Relaxed structures from a DFT study of W on Ga's site in GaP (F-43m)

They can include metastable forms and reference structures, such as a clean host or a free molecule. Learned potentials proposed many of the starting structures, and made any amorphous part.

A periodic cell (Ga127P128W, charge +1, net moment 2 μB), relaxed in r2SCAN:
256
Lattice="-10.9039 10.9039 10.9039 10.9039 -10.9039 10.9039 10.9039 10.9039 -10.9039" pbc="T T T"
Ga 10.877 8.156 -8.155
Ga 8.154 10.878 -8.155
P 6.812 6.813 -6.812
P 12.269 6.813 -6.813
P 9.538 9.539 -6.803
P 6.812 12.27 -6.813
Ga 5.448 5.449 -5.449
Ga 10.897 5.449 -5.449
Ga 8.17 8.171 -5.442
Ga 5.448 10.898 -5.449
P 6.813 4.088 -4.088
P 12.265 4.09 -4.089
P 4.087 6.814 -4.088
P 9.539 6.813 -4.085
P 6.812 9.54 -4.085
P 4.089 12.267 -4.089
Ga 5.456 2.724 -2.724
Ga 10.902 2.726 -2.726
Ga 16.345 2.733 -2.733
Ga 8.176 5.449 -2.723
Ga 2.723 5.457 -2.724
Ga 13.626 5.454 -2.727
Ga 5.448 8.177 -2.723
Ga 10.901 8.177 -2.722
Ga 2.725 10.903 -2.726
Ga 8.176 10.902 -2.722
Ga 5.453 13.627 -2.727
Ga 2.732 16.346 -2.733
P 1.36 1.362 -1.361
P 6.818 1.363 -1.363
P 12.265 1.363 -1.363
P 17.706 1.365 -1.364
P 4.09 4.091 -1.366
P 9.54 4.089 -1.362
P 14.988 4.091 -1.363
P 1.362 6.819 -1.363
P 6.813 6.814 -1.362
P 12.265 6.815 -1.362
P 4.088 9.542 -1.362
P 9.539 9.54 -1.362
P 1.362 12.266 -1.363
P 6.814 12.266 -1.362
P 4.09 14.99 -1.363
P 1.364 17.707 -1.364
W -0.001 0 0
Ga 5.462 0 0
Ga 10.903 0 0
Ga 16.343 0 0
Ga 2.747 2.748 0.026
Ga 8.18 2.727 0.002
Ga 13.625 2.727 -0.001
Ga -0.001 5.464 0
Ga 5.454 5.455 0.006
Ga 10.903 5.452 0
Ga 2.726 8.181 0.002
Ga 8.176 8.177 0.001
Ga -0.001 10.904 0
Ga 5.451 10.904 0
Ga 2.726 13.626 -0.001
Ga -0.001 16.344 0
P 1.361 -1.362 1.362
P 6.818 -1.363 1.364
P 12.265 -1.364 1.364
P 17.706 -1.365 1.365
P -1.363 1.362 1.362
P 4.099 1.365 1.365
P 9.541 1.363 1.364
P 14.988 1.363 1.363
P 1.364 4.1 1.365
P 6.817 4.091 1.364
P 12.265 4.089 1.363
P -1.364 6.819 1.363
P 4.089 6.818 1.364
P 9.54 6.815 1.363
P 1.362 9.542 1.364
P 6.814 9.541 1.363
P -1.365 12.266 1.364
P 4.088 12.266 1.363
P 1.362 14.989 1.364
P -1.366 17.707 1.365
Ga 5.456 -2.724 2.724
Ga 10.902 -2.726 2.727
Ga 16.345 -2.733 2.733
Ga 2.747 0.025 2.749
Ga 8.18 0.001 2.727
Ga 13.625 -0.001 2.727
Ga 0.024 2.748 2.749
Ga 5.46 2.733 2.733
Ga 10.904 2.726 2.727
Ga 16.35 2.724 2.724
Ga 13.63 5.449 2.723
Ga -2.725 5.457 2.724
Ga 2.732 5.461 2.733
Ga 8.18 5.454 2.727
Ga 0 8.181 2.727
Ga 5.453 8.181 2.727
Ga 10.904 8.177 2.723
Ga -2.727 10.903 2.727
Ga 2.725 10.905 2.727
Ga 8.176 10.905 2.723
Ga -0.002 13.626 2.727
Ga 5.448 13.631 2.723
Ga -2.734 16.346 2.733
Ga 2.723 16.351 2.724
P 6.813 -4.088 4.088
P 12.265 -4.09 4.09
P 4.09 -1.366 4.091
P 9.54 -1.363 4.089
P 14.989 -1.364 4.091
P 1.364 1.365 4.101
P 6.817 1.364 4.091
P 12.265 1.363 4.089
P -1.367 4.091 4.091
P 4.09 4.091 4.091
P 9.54 4.09 4.09
P 14.992 4.088 4.088
P -4.089 6.814 4.088
P 1.362 6.818 4.091
P 6.815 6.816 4.09
P 12.266 6.813 4.086
P -1.364 9.542 4.089
P 4.089 9.541 4.09
P 9.54 9.541 4.085
P -4.091 12.266 4.09
P 1.361 12.266 4.089
P 6.812 12.267 4.086
P -1.365 14.99 4.091
P 4.087 14.994 4.088
Ga 5.448 -5.449 5.45
Ga 10.897 -5.449 5.449
Ga 8.176 -2.723 5.45
Ga 13.63 2.723 5.45
Ga -5.45 5.449 5.45
Ga 10.908 5.449 5.449
Ga -2.724 8.177 5.45
Ga 8.179 8.18 5.447
Ga -5.45 10.898 5.449
Ga 5.448 10.909 5.449
Ga 2.722 13.631 5.45
Ga 2.723 -2.724 5.457
Ga 13.626 -2.727 5.455
Ga -0.001 0 5.464
Ga 5.454 0.006 5.455
Ga 10.903 0 5.452
Ga -2.725 2.724 5.457
Ga 2.732 2.733 5.462
Ga 8.18 2.727 5.455
Ga 0.004 5.455 5.455
Ga 5.454 5.455 5.455
Ga 2.726 8.181 5.455
Ga -0.001 10.904 5.452
Ga -2.728 13.627 5.455
P 6.812 -6.813 6.813
P 12.269 -6.813 6.813
P 4.087 -4.088 6.814
P 9.539 -4.086 6.814
P 1.362 -1.363 6.819
P 6.813 -1.363 6.814
P 12.265 -1.362 6.815
P -1.364 1.363 6.819
P 4.089 1.364 6.818
P 9.54 1.362 6.815
P -4.089 4.088 6.815
P 1.363 4.091 6.818
P 6.815 4.09 6.816
P 12.266 4.086 6.814
P -6.814 6.813 6.813
P -1.364 6.814 6.814
P 4.089 6.816 6.816
P 9.537 6.813 6.813
P -4.087 9.54 6.814
P 1.361 9.541 6.815
P 6.812 9.538 6.813
P -6.814 12.27 6.813
P -1.363 12.266 6.815
P 4.085 12.267 6.814
Ga 10.877 -8.156 8.156
Ga 8.17 -5.442 8.171
Ga 5.448 -2.723 8.177
Ga 10.901 -2.723 8.177
Ga 2.726 0.001 8.182
Ga 8.176 0.001 8.178
Ga 0 2.727 8.182
Ga 5.453 2.727 8.181
Ga 10.904 2.723 8.177
Ga -2.724 5.449 8.177
Ga 8.179 5.447 8.18
Ga 2.726 5.454 8.181
Ga -5.444 8.171 8.171
Ga 0 8.177 8.178
Ga 5.446 8.18 8.18
Ga 10.928 8.156 8.156
Ga -8.157 10.878 8.156
Ga -2.724 10.902 8.177
Ga 2.721 10.905 8.177
Ga 8.154 10.929 8.156
P 9.538 -6.803 9.539
P 6.812 -4.086 9.541
P 4.088 -1.363 9.542
P 9.539 -1.362 9.541
P 1.362 1.363 9.542
P 6.814 1.362 9.542
P -1.364 4.089 9.542
P 4.089 4.09 9.542
P 9.54 4.085 9.541
P -4.087 6.813 9.541
P 1.361 6.815 9.542
P 6.812 6.813 9.538
P -6.805 9.539 9.54
P -1.363 9.54 9.541
P 4.084 9.541 9.541
P 9.541 9.542 9.543
Ga 8.154 -8.156 10.879
Ga 5.448 -5.449 10.899
Ga 2.725 -2.726 10.903
Ga 8.176 -2.723 10.903
Ga -0.001 0 10.904
Ga 5.451 0 10.904
Ga -2.727 2.726 10.903
Ga 2.725 2.726 10.905
Ga 8.176 2.722 10.906
Ga -5.45 5.449 10.899
Ga 5.448 5.449 10.91
Ga -0.001 5.452 10.904
Ga -8.157 8.156 10.879
Ga -2.724 8.177 10.903
Ga 2.721 8.177 10.906
Ga 8.154 8.156 10.93
P 6.812 -6.813 12.27
P 4.089 -4.09 12.267
P 1.362 -1.364 12.266
P 6.814 -1.362 12.267
P -1.365 1.364 12.266
P 4.088 1.363 12.267
P -4.091 4.09 12.267
P 1.361 4.089 12.266
P 6.812 4.086 12.268
P -6.814 6.813 12.27
P -1.363 6.815 12.267
P 4.085 6.813 12.268
Ga 5.453 -2.727 13.627
Ga 2.726 -0.001 13.627
Ga -0.003 2.727 13.627
Ga 5.448 2.723 13.631
Ga 2.722 5.449 13.631
Ga -2.728 5.454 13.627
P 4.09 -1.364 14.99
P 1.362 1.363 14.989
P -1.365 4.091 14.99
P 4.087 4.088 14.994
Ga 2.732 -2.733 16.347
Ga -0.001 0 16.344
Ga -2.734 2.733 16.347
Ga 2.723 2.724 16.351
P 1.364 -1.365 17.708
P -1.366 1.365 17.708

A periodic cell (Ga127P128W, net moment 1 μB), relaxed in r2SCAN:
256
Lattice="-10.9039 10.9039 10.9039 10.9039 -10.9039 10.9039 10.9039 10.9039 -10.9039" pbc="T T T"
Ga 10.903 8.17 -8.164
Ga 8.169 10.904 -8.164
P 6.814 6.815 -6.814
P 12.267 6.81 -6.803
P 9.538 9.539 -6.807
P 6.809 12.268 -6.803
Ga 5.451 5.452 -5.452
Ga 10.901 5.448 -5.445
Ga 8.176 8.177 -5.449
Ga 5.447 10.902 -5.445
P 6.813 4.088 -4.088
P 12.266 4.086 -4.085
P 4.087 6.814 -4.088
P 9.538 6.813 -4.085
P 6.812 9.539 -4.085
P 4.085 12.267 -4.085
Ga 10.903 2.724 -2.724
Ga 16.354 2.726 -2.727
Ga 8.176 5.45 -2.724
Ga 13.629 5.451 -2.724
Ga 5.449 8.177 -2.724
Ga 10.902 8.177 -2.724
Ga 2.723 10.904 -2.724
Ga 8.176 10.903 -2.724
Ga 5.45 13.63 -2.724
P 1.353 1.354 -1.353
P 6.813 1.362 -1.363
P 12.267 1.362 -1.362
P 4.085 4.086 -1.365
P 9.539 4.087 -1.362
P 14.992 4.088 -1.362
P 6.812 6.813 -1.362
P 12.266 6.814 -1.362
P 4.086 9.54 -1.362
P 9.539 9.54 -1.361
P 1.361 12.268 -1.362
P 6.813 12.267 -1.362
P 4.086 14.993 -1.362
W -0.001 0 0
Ga 5.45 0 0
Ga 10.903 0 0
Ga 16.355 0 0
Ga 2.732 2.733 0.017
Ga 8.176 2.725 0
Ga 13.63 2.725 0.001
Ga -0.001 5.451 0
Ga 5.449 5.45 0.002
Ga 10.903 5.451 0
Ga 2.724 8.177 0
Ga 8.176 8.177 0.001
Ga -0.001 10.904 0
Ga 5.449 10.904 0
Ga 2.724 13.631 0.001
Ga -0.001 16.356 0
P 1.353 -1.354 1.354
P 6.813 -1.362 1.364
P 12.267 -1.362 1.363
P 17.715 -1.361 1.368
P -1.355 1.354 1.354
P 4.09 1.361 1.368
P 9.539 1.362 1.363
P 14.993 1.362 1.364
P 1.36 4.092 1.368
P 6.813 4.088 1.363
P 12.266 4.087 1.363
P -1.363 6.814 1.364
P 4.086 6.814 1.363
P 9.54 6.814 1.363
P 1.361 9.54 1.363
P 6.813 9.541 1.363
P -1.363 12.268 1.363
P 4.086 12.267 1.363
P 1.361 14.994 1.364
P -1.362 17.716 1.368
Ga 5.45 -2.723 2.729
Ga 10.903 -2.724 2.724
Ga 16.354 -2.726 2.728
Ga 2.733 0 2.74
Ga 8.176 0 2.727
Ga 13.629 0 2.727
Ga -0.001 2.734 2.74
Ga 5.452 2.726 2.728
Ga 10.903 2.724 2.724
Ga 16.356 2.723 2.729
Ga 13.63 5.45 2.725
Ga -2.724 5.451 2.729
Ga 2.724 5.453 2.728
Ga 8.177 5.451 2.724
Ga -0.001 8.177 2.727
Ga 5.45 8.178 2.724
Ga 10.903 8.177 2.725
Ga -2.725 10.904 2.725
Ga 2.723 10.904 2.725
Ga 8.176 10.904 2.725
Ga -0.002 13.63 2.727
Ga 5.449 13.631 2.725
Ga -2.727 16.355 2.728
Ga 2.722 16.357 2.729
P 6.813 -4.088 4.089
P 12.266 -4.086 4.086
P 4.092 -1.365 4.101
P 9.54 -1.362 4.089
P 14.991 -1.363 4.092
P 1.363 1.365 4.096
P 6.814 1.363 4.092
P 12.266 1.362 4.089
P -1.366 4.093 4.101
P 4.088 4.089 4.09
P 9.539 4.086 4.086
P 14.993 4.088 4.089
P -4.09 6.814 4.089
P 1.362 6.815 4.092
P 6.812 6.813 4.086
P 12.267 6.813 4.086
P -1.364 9.541 4.089
P 4.085 9.541 4.086
P 9.54 9.541 4.086
P -4.088 12.267 4.086
P 1.361 12.267 4.089
P 6.812 12.268 4.086
P -1.364 14.992 4.092
P 4.087 14.994 4.089
Ga 10.904 5.448 5.446
Ga 8.176 8.177 5.445
Ga 5.447 10.906 5.446
Ga 5.451 -5.452 5.453
Ga 2.726 -2.727 5.46
Ga 8.176 -2.725 5.452
Ga 13.628 -2.726 5.453
Ga -0.001 0 5.455
Ga 5.454 0.002 5.459
Ga 10.903 0 5.452
Ga -2.728 2.727 5.46
Ga 2.726 2.727 5.455
Ga 8.178 2.726 5.453
Ga 13.629 2.725 5.452
Ga -5.453 5.452 5.453
Ga 0.001 5.456 5.459
Ga 5.451 5.452 5.452
Ga -2.726 8.178 5.452
Ga 2.725 8.179 5.453
Ga -0.001 10.904 5.452
Ga -2.728 13.629 5.453
Ga 2.724 13.63 5.452
P 6.814 -6.815 6.815
P 4.089 -4.091 6.819
P 9.54 -4.088 6.813
P 1.361 -1.363 6.819
P 6.816 -1.363 6.818
P 12.265 -1.363 6.816
P -1.364 1.363 6.819
P 4.089 1.364 6.819
P 9.54 1.363 6.816
P -4.092 4.091 6.819
P 1.363 4.09 6.819
P 6.814 4.09 6.816
P 12.266 4.088 6.813
P -6.816 6.815 6.815
P -1.364 6.817 6.819
P 4.089 6.816 6.816
P 9.538 6.81 6.804
P -4.09 9.541 6.813
P 1.362 9.541 6.816
P 6.809 9.539 6.804
P -1.364 12.266 6.816
P 4.087 12.267 6.813
Ga 8.177 -5.451 8.177
Ga 13.626 -5.453 8.176
Ga 5.452 -2.726 8.18
Ga 10.902 -2.727 8.177
Ga 2.726 0 8.18
Ga 8.179 0 8.18
Ga -0.001 2.727 8.18
Ga 5.453 2.727 8.18
Ga 10.903 2.727 8.177
Ga -2.727 5.453 8.18
Ga 2.726 5.454 8.18
Ga 8.18 5.453 8.176
Ga 13.628 5.451 8.177
Ga -5.452 8.178 8.177
Ga -0.001 8.18 8.18
Ga 5.452 8.181 8.176
Ga 10.902 8.17 8.165
Ga -2.728 10.903 8.177
Ga 2.725 10.904 8.177
Ga 8.169 10.904 8.165
Ga -5.454 13.627 8.176
P 9.542 -6.812 9.537
P 6.815 -4.089 9.542
P 12.265 -4.09 9.54
P 4.089 -1.363 9.542
P 9.541 -1.364 9.542
P 1.363 1.364 9.542
P 6.815 1.363 9.542
P -1.364 4.09 9.542
P 4.09 4.091 9.542
P 9.541 4.09 9.54
P -4.091 6.816 9.542
P 1.362 6.817 9.542
P 6.817 6.818 9.539
P 12.263 6.812 9.537
P -6.813 9.543 9.537
P -1.365 9.542 9.542
P 4.089 9.542 9.54
P 6.811 12.265 9.537
P 9.549 9.55 9.551
Ga 8.17 -8.171 10.888
Ga 5.453 -5.454 10.903
Ga 2.726 -2.727 10.904
Ga 8.178 -2.727 10.905
Ga -0.001 0 10.904
Ga 5.452 0 10.904
Ga -2.728 2.727 10.904
Ga 2.726 2.727 10.905
Ga 8.178 2.727 10.904
Ga -5.455 5.454 10.903
Ga -0.001 5.453 10.904
Ga 5.453 5.454 10.906
Ga -8.172 8.171 10.888
Ga -2.728 8.179 10.905
Ga 2.726 8.179 10.904
Ga 8.17 8.171 10.921
P 6.817 -6.818 12.27
P 4.09 -4.091 12.266
P 1.363 -1.364 12.266
P 6.815 -1.363 12.267
P -1.365 1.364 12.266
P 4.089 1.363 12.266
P -4.092 4.091 12.266
P 1.362 4.09 12.266
P 6.815 4.089 12.267
P -6.819 6.818 12.27
P -1.365 6.817 12.267
P 4.088 6.816 12.267
Ga 5.453 -2.727 13.629
Ga 2.726 -0.001 13.629
Ga -0.002 2.727 13.629
Ga 5.452 2.726 13.628
Ga -2.728 5.454 13.629
Ga 2.725 5.453 13.628
P 4.089 -1.365 14.99
P 1.361 1.363 14.99
P -1.366 4.09 14.99
P 4.089 4.09 14.99
Ga 5.454 -0.002 16.35
Ga 2.726 2.727 16.349
Ga -0.003 5.456 16.35
Ga 2.726 -2.727 16.353
Ga -0.001 0 16.353
Ga -2.728 2.727 16.353
P 1.363 -1.365 17.712
P -1.366 1.365 17.712
P 4.092 1.365 17.708
P 1.363 4.094 17.708
Ga 2.733 0 19.069
Ga -0.001 2.734 19.069

A periodic cell (Ga127P128W, charge -1), relaxed in r2SCAN:
256
Lattice="-10.9039 10.9039 10.9039 10.9039 -10.9039 10.9039 10.9039 10.9039 -10.9039" pbc="T T T"
Ga 10.915 8.179 -8.179
Ga 8.179 10.916 -8.179
P 6.816 6.817 -6.816
P 12.267 6.808 -6.808
P 9.539 9.54 -6.816
P 6.808 12.267 -6.808
Ga 5.454 5.455 -5.454
Ga 8.182 8.183 -5.457
Ga 10.905 5.449 -5.449
Ga 5.449 10.906 -5.449
P 6.816 4.09 -4.09
P 12.266 4.086 -4.085
P 4.089 6.816 -4.09
P 9.54 6.815 -4.089
P 6.814 9.541 -4.089
P 4.085 12.267 -4.085
Ga 5.45 2.728 -2.727
Ga 10.904 2.724 -2.723
Ga 16.361 2.721 -2.721
Ga 2.727 5.451 -2.727
Ga 8.179 5.453 -2.727
Ga 13.63 5.451 -2.724
Ga 5.452 8.179 -2.727
Ga 10.904 8.178 -2.729
Ga 2.723 10.905 -2.723
Ga 8.178 10.905 -2.729
Ga 5.45 13.631 -2.724
Ga 2.72 16.361 -2.721
P 6.812 1.363 -1.362
P 12.268 1.362 -1.361
P 17.72 1.364 -1.364
P 4.095 4.096 -1.363
P 9.54 4.088 -1.362
P 14.993 4.089 -1.363
P 1.362 6.812 -1.362
P 6.818 6.818 -1.362
P 12.266 6.816 -1.363
P 4.088 9.54 -1.362
P 9.542 9.542 -1.364
P 1.361 12.268 -1.361
P 6.815 12.266 -1.363
P 4.089 14.993 -1.363
P 1.363 17.72 -1.364
P 1.343 1.343 -1.343
W -0.001 0 0
Ga 5.442 0 0
Ga 10.903 0 0
Ga 16.365 0 0
Ga 2.724 2.725 -0.011
Ga 8.174 2.725 -0.001
Ga 13.632 2.725 0.001
Ga -0.001 5.442 0
Ga 5.454 5.455 -0.002
Ga 10.903 5.452 0
Ga 2.725 8.175 -0.001
Ga 8.18 8.18 0
Ga -0.001 10.904 0
Ga 5.451 10.904 0
Ga 2.725 13.633 0.001
Ga -0.001 16.365 0
P 1.343 -1.343 1.343
P -1.344 1.343 1.343
P 6.812 -1.363 1.363
P 12.268 -1.362 1.362
P 17.72 -1.364 1.364
P 4.087 1.364 1.364
P 9.539 1.362 1.362
P 14.995 1.363 1.363
P 1.363 4.087 1.364
P 6.814 4.089 1.364
P 12.267 4.088 1.363
P -1.363 6.812 1.363
P 4.089 6.814 1.364
P 9.541 6.816 1.364
P 1.361 9.539 1.362
P 6.815 9.541 1.364
P -1.362 12.268 1.362
P 4.088 12.267 1.363
P 1.362 14.996 1.363
P -1.364 17.72 1.364
Ga 5.45 -2.728 2.728
Ga 10.904 -2.724 2.724
Ga 16.361 -2.721 2.721
Ga 2.724 -0.012 2.725
Ga 8.174 -0.001 2.726
Ga 13.632 0.001 2.726
Ga -0.012 2.725 2.725
Ga 5.446 2.721 2.721
Ga 10.903 2.724 2.724
Ga 16.356 2.728 2.728
Ga 2.72 5.446 2.721
Ga -2.728 5.451 2.728
Ga 8.176 5.451 2.725
Ga 13.628 5.453 2.727
Ga -0.002 8.175 2.726
Ga 5.45 8.177 2.725
Ga 10.902 8.178 2.73
Ga -2.724 10.905 2.724
Ga 2.723 10.903 2.724
Ga 8.178 10.903 2.73
Ga 0 13.633 2.726
Ga 5.452 13.629 2.727
Ga -2.722 16.361 2.721
Ga 2.727 16.357 2.728
P 6.816 -4.09 4.09
P 12.266 -4.086 4.086
P 4.095 -1.364 4.096
P 9.54 -1.362 4.089
P 14.993 -1.363 4.09
P 1.363 1.364 4.088
P 6.814 1.363 4.09
P 12.267 1.362 4.089
P -1.364 4.096 4.096
P 4.087 4.087 4.088
P 9.54 4.086 4.086
P 14.991 4.09 4.09
P -4.091 6.816 4.09
P 1.363 6.814 4.09
P 6.813 6.814 4.088
P 12.267 6.815 4.09
P -1.363 9.54 4.089
P 4.085 9.541 4.086
P 9.541 9.541 4.092
P -4.086 12.267 4.086
P 1.362 12.267 4.089
P 6.814 12.267 4.09
P -1.364 14.993 4.09
P 4.089 14.992 4.09
Ga 10.905 -5.449 5.45
Ga -0.001 0 5.443
Ga 2.72 2.721 5.447
Ga 5.449 5.449 5.45
Ga 10.901 5.449 5.45
Ga -5.45 10.906 5.45
Ga 5.449 10.902 5.45
Ga 5.454 -5.455 5.455
Ga 2.727 -2.728 5.451
Ga 8.179 -2.727 5.453
Ga 13.63 -2.725 5.451
Ga 5.454 -0.002 5.455
Ga 10.903 0 5.452
Ga -2.728 2.728 5.451
Ga 8.176 2.725 5.451
Ga 13.628 2.727 5.453
Ga -5.455 5.455 5.455
Ga -0.003 5.455 5.455
Ga -2.728 8.179 5.453
Ga 2.724 8.177 5.451
Ga 8.175 8.176 5.453
Ga -0.001 10.904 5.452
Ga -2.725 13.631 5.451
Ga 2.726 13.629 5.453
P 6.816 -6.817 6.817
P 12.267 -6.808 6.809
P 4.089 -4.09 6.817
P 9.54 -4.089 6.815
P 1.362 -1.363 6.813
P 6.818 -1.363 6.819
P 12.266 -1.363 6.816
P -1.363 1.363 6.813
P 4.089 1.363 6.815
P 9.541 1.363 6.816
P -4.091 4.09 6.817
P 1.363 4.089 6.815
P 6.813 4.088 6.814
P 12.267 4.09 6.815
P -6.817 6.817 6.817
P -1.363 6.818 6.819
P 4.087 6.814 6.814
P 9.54 6.808 6.809
P -4.09 9.541 6.815
P 1.363 9.541 6.816
P 6.808 9.54 6.809
P -6.809 12.267 6.809
P -1.364 12.266 6.816
P 4.089 12.267 6.815
Ga 10.915 -8.179 8.18
Ga 8.182 -5.458 8.183
Ga 5.452 -2.727 8.18
Ga 10.904 -2.729 8.179
Ga 2.725 -0.001 8.175
Ga 8.18 -0.001 8.181
Ga -0.002 2.725 8.175
Ga 5.45 2.725 8.177
Ga 10.902 2.729 8.179
Ga -2.728 5.453 8.18
Ga 2.724 5.451 8.177
Ga 8.175 5.453 8.176
Ga -5.458 8.183 8.183
Ga -0.001 8.18 8.181
Ga 5.452 8.176 8.176
Ga 10.892 8.179 8.18
Ga -8.18 10.916 8.18
Ga -2.73 10.905 8.179
Ga 2.729 10.903 8.179
Ga 8.179 10.892 8.18
P 9.539 -6.817 9.54
P 6.814 -4.089 9.541
P 4.088 -1.362 9.541
P 9.542 -1.364 9.542
P 1.361 1.362 9.54
P 6.815 1.363 9.542
P -1.363 4.088 9.541
P 4.085 4.086 9.541
P 9.541 4.092 9.542
P -4.09 6.815 9.541
P 1.363 6.816 9.542
P 6.808 6.808 9.541
P -6.817 9.54 9.54
P -1.365 9.542 9.542
P 4.091 9.541 9.542
P 9.56 9.561 9.561
Ga 8.179 -8.179 10.916
Ga 5.449 -5.449 10.906
Ga 2.723 -2.724 10.905
Ga 8.178 -2.729 10.905
Ga -0.001 0 10.904
Ga 5.451 0 10.904
Ga -2.724 2.724 10.905
Ga 2.723 2.724 10.904
Ga 8.178 2.729 10.903
Ga -5.45 5.449 10.906
Ga 5.449 5.449 10.902
Ga -0.001 5.452 10.904
Ga -8.18 8.179 10.916
Ga -2.73 8.178 10.905
Ga 2.729 8.178 10.903
Ga 8.179 8.179 10.893
P 6.808 -6.808 12.268
P 4.085 -4.086 12.267
P 1.361 -1.362 12.269
P 6.815 -1.363 12.267
P -1.362 1.362 12.269
P 4.088 1.362 12.268
P -4.086 4.086 12.267
P 1.362 4.088 12.268
P 6.814 4.09 12.268
P -6.809 6.808 12.268
P -1.364 6.816 12.267
P 4.089 6.815 12.268
Ga 5.45 -2.725 13.631
Ga 2.725 0.001 13.633
Ga 0 2.725 13.633
Ga 5.452 2.727 13.629
Ga -2.725 5.451 13.631
Ga 2.726 5.453 13.629
P 4.089 -1.363 14.994
P 1.362 1.363 14.996
P -1.364 4.089 14.994
P 4.089 4.09 14.992
Ga 2.72 -2.721 16.362
Ga -0.001 0 16.366
Ga -2.722 2.721 16.362
Ga 2.727 2.728 16.357
P 1.363 -1.364 17.721
P -1.364 1.364 17.721
